Relaxed structures from a DFT study of N on C's site next to O on C's site in C (Fd-3m)

They can include metastable forms, forms that only their symmetry keeps from distorting, and reference structures, such as a clean host or a free molecule. Many lattices were held, and may come from another functional. Learned potentials proposed many of the starting structures, and made any amorphous part.

A supercell with the defect (94 C, 1 N and 1 O atoms, charge +1), relaxed in HSE06:
96
Lattice="-7.1196 3.5598 3.5598 -7.1196 -5.3397 1.7799 0 1.7799 8.8994" pbc="T T T"
C -4.005 -2.226 1.341
C -2.233 -0.45 1.33
C -6.688 -4.906 2.208
C -4.901 -3.12 2.228
C -3.122 -1.341 2.227
C -4.901 0.443 2.223
C -1.354 0.434 2.215
C -7.595 -4.016 3.083
C -5.784 -2.252 3.128
C -7.558 -0.45 3.12
C -4 -0.45 3.119
C -5.785 1.327 3.107
C -2.227 1.331 3.111
C -6.7 -3.176 3.981
C -10.235 -3.113 4.007
C -8.44 -1.345 4.016
C -4.904 -1.348 4.027
C -6.677 0.438 4.005
C -3.115 0.447 4.007
C -8.459 2.222 4.002
C -4.902 2.21 3.99
C -7.545 -2.253 4.899
C -11.126 -2.228 4.896
C -3.944 -2.163 4.914
C -9.342 -0.453 4.906
C -5.779 -0.445 4.899
C -2.206 -0.428 4.892
C -7.57 1.324 4.892
C -4.007 1.337 4.891
C -5.796 3.082 4.861
C -8.455 -3.117 5.783
C -6.651 -1.35 5.781
C -10.245 -1.339 5.795
C -3.078 -1.297 5.797
C -8.459 0.433 5.79
C -4.893 0.45 5.787
C -1.32 0.457 5.775
C -6.688 2.207 5.774
C -3.126 2.235 5.782
C -7.545 -4 6.647
C -9.346 -2.225 6.674
C -5.757 -2.164 6.734
C -7.557 -0.453 6.68
C -11.153 -0.449 6.689
C -3.993 -0.424 6.683
C -9.357 1.326 6.681
C -5.788 1.334 6.671
C -2.222 1.347 6.667
C -7.596 3.082 6.663
C -6.651 -3.119 7.549
C -12.08 -1.362 7.539
C -6.701 3.979 7.505
C -8.456 -1.336 7.564
C -4.882 -1.298 7.602
C -10.255 0.433 7.586
C -6.674 0.446 7.567
C -3.109 0.456 7.567
C -8.469 2.212 7.562
C -4.901 2.227 7.56
N -13.064 -0.609 8.294
C -7.557 -2.219 8.446
C -0.451 1.333 8.444
C -5.784 3.128 8.427
C -11.153 -2.21 8.451
C -9.343 -0.441 8.458
C -5.781 -0.427 8.472
C -7.564 1.336 8.451
C -4.005 1.342 8.453
C -8.458 -3.109 9.333
C -10.255 -1.313 9.334
C -6.674 -1.333 9.346
C -8.449 0.448 9.348
C -6.676 2.232 9.337
C -3.122 2.227 9.339
C -4.894 0.453 9.353
O -11.814 0.65 9.545
C -9.356 -2.217 10.226
C -5.788 -2.228 10.233
C -7.563 -0.448 10.235
C -9.322 1.344 10.243
C -5.782 1.336 10.235
C -7.558 3.12 10.229
C -4 3.12 10.228
C -11.064 -0.426 10.294
C -12.024 -1.313 11.11
C -8.468 -1.337 11.113
C -6.676 0.437 11.133
C -8.445 2.229 11.129
C -6.676 4.004 11.118
C -10.199 0.457 11.161
C -12.898 -0.44 12.014
C -9.326 -0.448 12.03
C -11.113 1.344 12.035
C -9.34 3.117 12.016
C -12.013 0.447 12.909
C -10.229 2.227 12.916

A supercell with the defect (94 C, 1 N and 1 O atoms, charge +1), relaxed in PBEsol:
96
Lattice="-7.1196 3.5598 3.5598 -7.1196 -5.3397 1.7799 0 1.7799 8.8994" pbc="T T T"
C -4.005 -2.226 1.341
C -2.233 -0.45 1.33
C -6.688 -4.905 2.208
C -4.901 -3.119 2.228
C -3.122 -1.341 2.227
C -4.902 0.443 2.223
C -1.354 0.434 2.215
C -7.594 -4.016 3.083
C -5.783 -2.251 3.128
C -7.558 -0.45 3.12
C -4 -0.45 3.118
C -5.785 1.327 3.107
C -2.227 1.332 3.111
C -6.699 -3.174 3.982
C -10.235 -3.113 4.007
C -8.44 -1.345 4.017
C -4.904 -1.348 4.026
C -6.677 0.438 4.005
C -3.115 0.448 4.007
C -8.459 2.222 4.002
C -4.902 2.209 3.99
C -7.545 -2.252 4.899
C -11.126 -2.228 4.896
C -3.942 -2.161 4.909
C -9.342 -0.453 4.906
C -5.778 -0.444 4.899
C -2.205 -0.427 4.892
C -7.57 1.324 4.892
C -4.006 1.337 4.891
C -5.796 3.081 4.861
C -8.455 -3.117 5.783
C -6.652 -1.35 5.781
C -10.245 -1.339 5.795
C -3.079 -1.297 5.797
C -8.459 0.433 5.79
C -4.893 0.45 5.787
C -1.32 0.458 5.775
C -6.688 2.207 5.775
C -3.126 2.235 5.782
C -7.544 -3.999 6.648
C -9.346 -2.225 6.674
C -5.76 -2.162 6.735
C -7.557 -0.452 6.681
C -11.152 -0.449 6.689
C -3.993 -0.424 6.682
C -9.357 1.326 6.681
C -5.788 1.334 6.671
C -2.222 1.347 6.666
C -7.596 3.081 6.663
C -6.651 -3.118 7.549
C -12.079 -1.362 7.54
C -6.701 3.98 7.507
C -8.457 -1.336 7.564
C -4.882 -1.298 7.601
C -10.256 0.434 7.585
C -6.674 0.446 7.567
C -3.109 0.456 7.567
C -8.469 2.212 7.562
C -4.901 2.227 7.561
N -13.065 -0.61 8.293
C -7.557 -2.218 8.447
C -0.45 1.333 8.444
C -5.784 3.128 8.428
C -11.153 -2.21 8.451
C -9.343 -0.441 8.458
C -5.782 -0.426 8.472
C -7.564 1.336 8.451
C -4.005 1.341 8.453
C -8.458 -3.109 9.333
C -10.256 -1.313 9.334
C -6.674 -1.332 9.346
C -8.449 0.448 9.348
C -6.676 2.232 9.337
C -3.122 2.227 9.339
C -4.894 0.453 9.353
O -11.822 0.643 9.537
C -9.356 -2.218 10.226
C -5.787 -2.228 10.233
C -7.563 -0.448 10.235
C -9.322 1.344 10.242
C -5.782 1.336 10.235
C -7.558 3.12 10.229
C -4 3.119 10.229
C -11.062 -0.43 10.296
C -12.024 -1.313 11.11
C -8.468 -1.337 11.112
C -6.676 0.437 11.133
C -8.445 2.229 11.129
C -6.676 4.004 11.118
C -10.2 0.457 11.161
C -12.898 -0.44 12.014
C -9.325 -0.448 12.031
C -11.113 1.343 12.034
C -9.34 3.117 12.015
C -12.013 0.447 12.909
C -10.229 2.227 12.915

A supercell with the defect (94 C, 1 N and 1 O atoms, charge +1), relaxed in RPBE:
96
Lattice="-7.1196 3.5598 3.5598 -7.1196 -5.3397 1.7799 0 1.7799 8.8994" pbc="T T T"
C -4.005 -2.226 1.341
C -2.233 -0.45 1.33
C -6.688 -4.905 2.208
C -4.901 -3.119 2.228
C -3.122 -1.341 2.227
C -4.902 0.443 2.223
C -1.354 0.434 2.215
C -7.594 -4.016 3.083
C -5.783 -2.251 3.128
C -7.558 -0.45 3.12
C -4 -0.449 3.118
C -5.785 1.327 3.107
C -2.227 1.332 3.111
C -6.7 -3.173 3.981
C -10.235 -3.113 4.007
C -8.44 -1.345 4.017
C -4.903 -1.348 4.025
C -6.676 0.438 4.005
C -3.115 0.448 4.007
C -8.459 2.222 4.002
C -4.902 2.209 3.99
C -7.545 -2.251 4.899
C -11.126 -2.228 4.896
C -3.94 -2.158 4.905
C -9.342 -0.453 4.905
C -5.778 -0.444 4.899
C -2.205 -0.427 4.892
C -7.57 1.324 4.892
C -4.006 1.337 4.891
C -5.795 3.081 4.861
C -8.455 -3.117 5.783
C -10.245 -1.338 5.795
C -6.653 -1.349 5.781
C -3.079 -1.297 5.796
C -8.459 0.433 5.79
C -4.893 0.45 5.787
C -1.32 0.458 5.776
C -6.688 2.207 5.775
C -3.125 2.235 5.782
C -7.545 -3.999 6.649
C -9.346 -2.224 6.675
C -5.765 -2.159 6.738
C -7.558 -0.452 6.681
C -11.152 -0.449 6.689
C -3.993 -0.424 6.682
C -9.357 1.326 6.68
C -5.788 1.334 6.671
C -2.222 1.346 6.667
C -7.596 3.082 6.664
C -6.653 -3.118 7.55
C -12.078 -1.363 7.539
C -6.701 3.979 7.508
C -8.457 -1.336 7.564
C -4.882 -1.298 7.602
C -10.255 0.434 7.584
C -6.674 0.446 7.567
C -3.109 0.456 7.567
C -8.469 2.212 7.562
C -4.901 2.227 7.561
N -13.064 -0.609 8.294
C -7.558 -2.218 8.447
C -0.45 1.333 8.444
C -5.784 3.127 8.428
C -11.152 -2.211 8.451
C -9.343 -0.441 8.458
C -5.782 -0.426 8.473
C -7.564 1.336 8.451
C -4.005 1.341 8.453
C -8.458 -3.11 9.334
C -10.255 -1.314 9.335
C -6.674 -1.332 9.346
C -8.449 0.448 9.348
C -6.676 2.232 9.337
C -3.122 2.227 9.339
C -4.894 0.453 9.353
O -11.824 0.641 9.535
C -9.355 -2.219 10.227
C -5.787 -2.228 10.233
C -7.563 -0.448 10.235
C -9.322 1.344 10.242
C -5.782 1.336 10.235
C -7.557 3.12 10.229
C -4 3.119 10.229
C -11.06 -0.434 10.299
C -12.023 -1.314 11.111
C -8.468 -1.337 11.113
C -6.676 0.437 11.133
C -8.445 2.229 11.129
C -6.676 4.004 11.118
C -10.2 0.456 11.161
C -12.898 -0.44 12.014
C -9.325 -0.448 12.031
C -11.113 1.343 12.034
C -9.34 3.116 12.015
C -12.013 0.447 12.909
C -10.229 2.227 12.915

A supercell with the defect (94 C, 1 N and 1 O atoms, charge +1), relaxed in r2SCAN:
96
Lattice="-7.1196 3.5598 3.5598 -7.1196 -5.3397 1.7799 0 1.7799 8.8994" pbc="T T T"
C -4.005 -2.226 1.341
C -2.233 -0.45 1.33
C -6.688 -4.906 2.208
C -4.901 -3.119 2.228
C -3.122 -1.341 2.227
C -4.902 0.443 2.223
C -1.354 0.434 2.215
C -7.594 -4.016 3.083
C -5.783 -2.252 3.128
C -7.557 -0.45 3.12
C -3.999 -0.449 3.118
C -5.785 1.327 3.107
C -2.227 1.331 3.111
C -6.7 -3.175 3.981
C -10.235 -3.113 4.008
C -8.44 -1.345 4.016
C -4.904 -1.348 4.026
C -6.677 0.438 4.005
C -3.115 0.448 4.007
C -8.459 2.222 4.002
C -4.903 2.21 3.99
C -7.545 -2.252 4.899
C -11.126 -2.228 4.896
C -3.94 -2.159 4.907
C -9.342 -0.453 4.905
C -5.778 -0.445 4.899
C -2.205 -0.427 4.892
C -7.57 1.324 4.892
C -4.007 1.337 4.891
C -5.795 3.082 4.861
C -8.455 -3.117 5.783
C -10.245 -1.339 5.795
C -6.652 -1.35 5.781
C -3.079 -1.297 5.795
C -8.459 0.433 5.789
C -4.893 0.45 5.787
C -1.32 0.457 5.775
C -6.688 2.207 5.774
C -3.126 2.235 5.782
C -7.545 -3.999 6.648
C -9.346 -2.224 6.675
C -5.764 -2.159 6.738
C -7.558 -0.452 6.681
C -11.153 -0.448 6.689
C -3.993 -0.424 6.682
C -9.357 1.326 6.68
C -5.788 1.334 6.671
C -2.222 1.347 6.667
C -7.596 3.082 6.664
C -6.652 -3.118 7.549
C -12.079 -1.362 7.539
C -6.701 3.979 7.506
C -8.457 -1.336 7.564
C -4.884 -1.298 7.601
C -10.255 0.434 7.585
C -6.674 0.446 7.568
C -3.11 0.456 7.567
C -8.469 2.212 7.562
C -4.901 2.227 7.561
N -13.063 -0.609 8.295
C -7.558 -2.218 8.447
C -0.45 1.333 8.444
C -5.784 3.128 8.427
C -11.153 -2.21 8.451
C -9.344 -0.44 8.459
C -5.781 -0.426 8.472
C -7.564 1.336 8.451
C -4.005 1.342 8.453
C -8.459 -3.11 9.334
C -10.256 -1.313 9.335
C -6.674 -1.332 9.346
C -8.449 0.448 9.348
C -6.676 2.233 9.337
C -3.122 2.226 9.339
C -4.895 0.453 9.353
O -11.819 0.646 9.541
C -9.355 -2.219 10.227
C -5.787 -2.228 10.233
C -7.563 -0.448 10.235
C -9.322 1.344 10.242
C -5.782 1.336 10.235
C -7.557 3.12 10.229
C -3.999 3.119 10.229
C -11.06 -0.433 10.299
C -12.024 -1.313 11.11
C -8.468 -1.338 11.113
C -6.676 0.437 11.133
C -8.445 2.229 11.129
C -6.677 4.004 11.117
C -10.2 0.455 11.161
C -12.898 -0.44 12.013
C -9.325 -0.448 12.031
C -11.113 1.343 12.034
C -9.34 3.116 12.015
C -12.013 0.447 12.909
C -10.229 2.226 12.915
